Relaxed structures from a DFT study of CH3CH(CH3)N adsorbed on Al/Ni-terminated NiAl(110)

They can include metastable forms and reference structures, such as a clean host or a free molecule. Learned potentials proposed many of the starting structures, and made any amorphous part.

A slab (Al32C3H7NNi32), relaxed in rev-vdW-DF2 with the first 32 atoms held:
75
Lattice="9.9787 0 0 -3.3262 9.408 0 0 0 22.5" pbc="T T F"
Ni 0 0 6
Al 2.495 0 6
Ni 4.989 0 6
Al 7.484 0 6
Al -0.832 2.352 6
Ni 1.663 2.352 6
Al 4.158 2.352 6
Ni 6.652 2.352 6
Ni -1.663 4.704 6
Al 0.832 4.704 6
Ni 3.326 4.704 6
Al 5.821 4.704 6
Al -2.495 7.056 6
Ni 0 7.056 6
Al 2.495 7.056 6
Ni 4.989 7.056 6
Al 0.832 1.176 8.037
Ni 3.326 1.176 8.037
Al 5.821 1.176 8.037
Ni 8.316 1.176 8.037
Ni 0 3.528 8.037
Al 2.495 3.528 8.037
Ni 4.989 3.528 8.037
Al 7.484 3.528 8.037
Al -0.832 5.88 8.037
Ni 1.663 5.88 8.037
Al 4.158 5.88 8.037
Ni 6.653 5.88 8.037
Ni -1.663 8.232 8.037
Al 0.832 8.232 8.037
Ni 3.326 8.232 8.037
Al 5.821 8.232 8.037
Ni 0 0 10.033
Ni -1.653 4.708 10.021
Al 0.834 4.703 10.047
Ni 3.318 4.71 10.037
Al -2.489 7.063 10.039
Ni -0.013 7.065 10.019
Al 2.495 7.054 10.048
Al -0.836 9.4 10.038
Ni 1.662 9.397 10.02
Al -0.823 2.348 10.052
Ni 1.692 2.354 10.06
Al 4.165 2.358 10.077
Ni 6.64 2.363 10.066
Al 5.818 4.696 10.074
Ni 4.996 7.028 10.061
Al 4.164 9.402 10.051
Ni 1.611 5.915 11.932
Ni 3.311 1.105 11.95
Ni 8.346 1.154 11.98
Ni 5.119 3.445 12.039
Ni 0.024 3.515 11.978
Ni 6.712 5.915 11.951
Ni -1.654 8.226 11.979
Ni 3.347 8.216 11.977
Al 5.851 1.12 12.136
Al 7.55 3.518 12.142
Al 0.845 1.164 12.179
Al 2.489 3.532 12.2
Al -0.82 5.874 12.168
Al 4.147 5.885 12.201
Al 0.842 8.222 12.168
Al 5.838 8.223 12.177
N 3.844 4.337 13.281
C 3.942 4.263 14.757
H 3.173 2.219 14.857
H 4.947 2.346 14.941
H 6.07 4.684 14.905
H 5.04 6.137 14.987
H 3.009 4.717 15.148
C 4.005 2.821 15.259
C 5.117 5.08 15.292
H 3.953 2.794 16.358
H 5.144 5.046 16.391

A slab (Al32C3H7NNi32), relaxed in rev-vdW-DF2 with the first 32 atoms held:
75
Lattice="9.9787 0 0 -3.3262 9.408 0 0 0 22.5" pbc="T T F"
Ni 0 0 6
Al 2.495 0 6
Ni 4.989 0 6
Al 7.484 0 6
Al -0.832 2.352 6
Ni 1.663 2.352 6
Al 4.158 2.352 6
Ni 6.652 2.352 6
Ni -1.663 4.704 6
Al 0.832 4.704 6
Ni 3.326 4.704 6
Al 5.821 4.704 6
Al -2.495 7.056 6
Ni 0 7.056 6
Al 2.495 7.056 6
Ni 4.989 7.056 6
Al 0.832 1.176 8.037
Ni 3.326 1.176 8.037
Al 5.821 1.176 8.037
Ni 8.316 1.176 8.037
Ni 0 3.528 8.037
Al 2.495 3.528 8.037
Ni 4.989 3.528 8.037
Al 7.484 3.528 8.037
Al -0.832 5.88 8.037
Ni 1.663 5.88 8.037
Al 4.158 5.88 8.037
Ni 6.653 5.88 8.037
Ni -1.663 8.232 8.037
Al 0.832 8.232 8.037
Ni 3.326 8.232 8.037
Al 5.821 8.232 8.037
Al 2.503 0.006 10.038
Ni 4.979 0.007 10.02
Al 4.154 2.343 10.037
Ni 6.653 2.34 10.019
Ni 1.664 2.351 10.034
Ni 0.011 7.059 10.021
Al 2.499 7.054 10.05
Ni 4.981 7.06 10.037
Al -0.825 2.348 10.051
Al 0.838 4.7 10.052
Ni 3.353 4.704 10.06
Al 5.826 4.707 10.072
Ni 8.302 4.715 10.067
Al 7.484 7.049 10.074
Ni -3.316 9.385 10.056
Al 4.161 9.404 10.05
Ni 4.977 3.459 11.95
Ni 3.278 8.263 11.937
Ni 3.338 1.169 11.978
Ni 8.341 1.164 11.975
Ni 0.031 3.507 11.982
Ni 6.767 5.793 12.029
Ni 1.682 5.862 11.978
Ni -1.6 8.267 11.952
Al 7.515 3.473 12.139
Al 0.851 1.165 12.184
Al 5.834 1.166 12.164
Al 2.51 3.513 12.18
Al -0.774 5.873 12.15
Al 4.148 5.88 12.211
Al 0.845 8.224 12.166
Al 5.827 8.24 12.191
N 5.503 6.701 13.273
C 5.698 6.635 14.739
H 6.012 4.479 14.797
H 6.76 6.87 14.944
H 4.335 4.986 15.128
H 5.081 8.707 15.066
H 3.766 7.516 15.21
C 5.396 5.245 15.292
C 4.832 7.696 15.425
H 5.591 5.207 16.374
H 4.979 7.669 16.515

A slab (Al32C3H7NNi32), relaxed in rev-vdW-DF2 with the first 32 atoms held:
75
Lattice="9.9787 0 0 -3.3262 9.408 0 0 0 22.5" pbc="T T F"
Ni 0 0 6
Al 2.495 0 6
Ni 4.989 0 6
Al 7.484 0 6
Al -0.832 2.352 6
Ni 1.663 2.352 6
Al 4.158 2.352 6
Ni 6.652 2.352 6
Ni -1.663 4.704 6
Al 0.832 4.704 6
Ni 3.326 4.704 6
Al 5.821 4.704 6
Al -2.495 7.056 6
Ni 0 7.056 6
Al 2.495 7.056 6
Ni 4.989 7.056 6
Al 0.832 1.176 8.037
Ni 3.326 1.176 8.037
Al 5.821 1.176 8.037
Ni 8.316 1.176 8.037
Ni 0 3.528 8.037
Al 2.495 3.528 8.037
Ni 4.989 3.528 8.037
Al 7.484 3.528 8.037
Al -0.832 5.88 8.037
Ni 1.663 5.88 8.037
Al 4.158 5.88 8.037
Ni 6.653 5.88 8.037
Ni -1.663 8.232 8.037
Al 0.832 8.232 8.037
Ni 3.326 8.232 8.037
Al 5.821 8.232 8.037
Al 7.48 0.002 10.05
Ni -1.664 4.705 10.034
Ni 3.326 4.716 10.018
Al 5.825 4.713 10.037
Ni 5 7.049 10.02
Al 7.476 7.05 10.039
Al 2.492 7.06 10.05
Ni 1.672 9.404 10.037
Ni 6.642 9.405 10.021
Al 2.495 0.007 10.074
Ni 1.677 2.341 10.067
Al 4.152 2.349 10.073
Ni 6.626 2.352 10.061
Al 9.141 2.356 10.053
Al 0.825 4.708 10.051
Ni -0.01 7.079 10.056
Ni 5.003 3.598 11.949
Ni 3.375 8.201 11.936
Ni 8.296 1.194 11.978
Ni 3.21 1.261 12.031
Ni -0.031 3.549 11.982
Ni 1.638 5.893 11.976
Ni 6.641 5.887 11.978
Ni -1.725 8.197 11.952
Al 2.464 3.583 12.137
Al 0.773 1.183 12.151
Al 5.829 1.177 12.213
Al 7.47 3.542 12.18
Al -0.85 5.892 12.185
Al 4.145 5.89 12.164
Al 0.827 8.225 12.191
Al 5.808 8.24 12.166
N 4.475 0.355 13.275
C 4.285 0.41 14.742
H 3.753 2.522 14.817
H 3.251 0.078 14.957
H 5.482 2.192 15.095
H 1.779 7.816 15.062
H 2.969 9.132 15.213
C 4.46 1.823 15.291
C 1.926 8.845 15.426
H 4.293 1.84 16.378
H 1.775 8.854 16.515

A slab (Al32C3H7NNi32), relaxed in rev-vdW-DF2 with the first 32 atoms held:
75
Lattice="9.9787 0 0 -3.3262 9.408 0 0 0 22.5" pbc="T T F"
Ni 0 0 6
Al 2.495 0 6
Ni 4.989 0 6
Al 7.484 0 6
Al -0.832 2.352 6
Ni 1.663 2.352 6
Al 4.158 2.352 6
Ni 6.652 2.352 6
Ni -1.663 4.704 6
Al 0.832 4.704 6
Ni 3.326 4.704 6
Al 5.821 4.704 6
Al -2.495 7.056 6
Ni 0 7.056 6
Al 2.495 7.056 6
Ni 4.989 7.056 6
Al 0.832 1.176 8.037
Ni 3.326 1.176 8.037
Al 5.821 1.176 8.037
Ni 8.316 1.176 8.037
Ni 0 3.528 8.037
Al 2.495 3.528 8.037
Ni 4.989 3.528 8.037
Al 7.484 3.528 8.037
Al -0.832 5.88 8.037
Ni 1.663 5.88 8.037
Al 4.158 5.88 8.037
Ni 6.653 5.88 8.037
Ni -1.663 8.232 8.037
Al 0.832 8.232 8.037
Ni 3.326 8.232 8.037
Al 5.821 8.232 8.037
Al 2.513 0.026 10.037
Ni 6.666 2.328 10.02
Ni 1.65 2.378 10.02
Al 4.158 2.353 10.038
Al 0.815 4.715 10.038
Ni 3.298 4.71 10.02
Al 5.801 4.677 10.029
Ni 1.691 9.406 10.018
Al 4.173 9.397 10.038
Al -0.831 2.352 10.074
Ni 8.304 4.726 10.073
Al -2.495 7.056 10.062
Ni -0.029 7.058 10.082
Al 2.494 7.057 10.073
Ni 5.013 7.053 10.073
Ni -3.316 9.382 10.081
Ni 8.344 1.092 11.988
Ni 3.361 1.226 11.978
Ni 4.96 3.487 11.976
Ni -0.028 3.613 11.993
Ni 1.574 5.88 11.988
Ni 3.415 8.235 11.992
Ni 6.47 5.627 12.062
Ni -1.484 8.491 12.085
Al 5.844 1.163 12.174
Al 0.839 1.276 12.16
Al 7.481 3.43 12.165
Al 2.474 3.546 12.174
Al 4.065 5.845 12.165
Al -0.968 5.971 12.184
Al 5.955 8.133 12.184
Al 0.922 8.274 12.156
N -2.491 7.049 13.064
C 7.421 6.951 14.569
H -0.614 5.964 14.794
H 6.861 6.023 14.789
H 5.636 8.205 14.77
H -0.578 7.739 14.999
H -2.795 9.071 14.998
C -1.171 6.831 15.194
C 6.658 8.121 15.183
H -1.253 6.692 16.282
H 6.556 7.986 16.27

A slab (Al32C3H7NNi32), relaxed in rev-vdW-DF2 with the first 32 atoms held:
75
Lattice="9.9787 0 0 -3.3262 9.408 0 0 0 22.5" pbc="T T F"
Ni 0 0 6
Al 2.495 0 6
Ni 4.989 0 6
Al 7.484 0 6
Al -0.832 2.352 6
Ni 1.663 2.352 6
Al 4.158 2.352 6
Ni 6.652 2.352 6
Ni -1.663 4.704 6
Al 0.832 4.704 6
Ni 3.326 4.704 6
Al 5.821 4.704 6
Al -2.495 7.056 6
Ni 0 7.056 6
Al 2.495 7.056 6
Ni 4.989 7.056 6
Al 0.832 1.176 8.037
Ni 3.326 1.176 8.037
Al 5.821 1.176 8.037
Ni 8.316 1.176 8.037
Ni 0 3.528 8.037
Al 2.495 3.528 8.037
Ni 4.989 3.528 8.037
Al 7.484 3.528 8.037
Al -0.832 5.88 8.037
Ni 1.663 5.88 8.037
Al 4.158 5.88 8.037
Ni 6.653 5.88 8.037
Ni -1.663 8.232 8.037
Al 0.832 8.232 8.037
Ni 3.326 8.232 8.037
Al 5.821 8.232 8.037
Ni 4.99 0.019 10.043
Ni 6.634 2.345 10.043
Al 9.14 2.341 10.032
Al 4.15 2.358 10.035
Ni 8.305 4.693 10.038
Ni 5 7.046 10.027
Ni 0.007 7.069 10.038
Al 2.503 7.066 10.031
Ni -3.314 9.401 10.026
Al 2.508 0.021 10.085
Ni 1.674 2.388 10.068
Al 0.808 4.721 10.055
Ni 3.297 4.681 10.068
Al 5.806 4.684 10.086
Al -2.487 7.051 10.053
Al 4.177 9.395 10.051
Ni 8.36 1.162 11.981
Ni -0.065 3.497 11.955
Ni 6.665 5.888 11.98
Ni 1.67 5.952 11.955
Ni -1.667 8.218 11.98
Ni 3.354 8.194 11.981
Al 5.94 1.092 12.141
Al 0.85 1.16 12.113
Ni 3.465 1.208 12.058
Ni 5.005 3.385 12.059
Al 4.179 5.868 12.113
Al 7.468 3.517 12.165
Al 2.327 3.647 12.23
Al -0.826 5.876 12.161
Al 5.839 8.22 12.169
Al 0.836 8.251 12.165
N 3.581 2.758 13.258
C 3.772 2.619 14.709
H 2.397 0.943 14.916
H 4.66 1.98 14.881
H 4.928 4.454 14.917
H 1.653 2.542 15.199
H 3.174 4.653 15.198
C 2.563 1.938 15.355
C 4.035 3.982 15.355
H 2.718 1.823 16.438
H 4.191 3.872 16.439
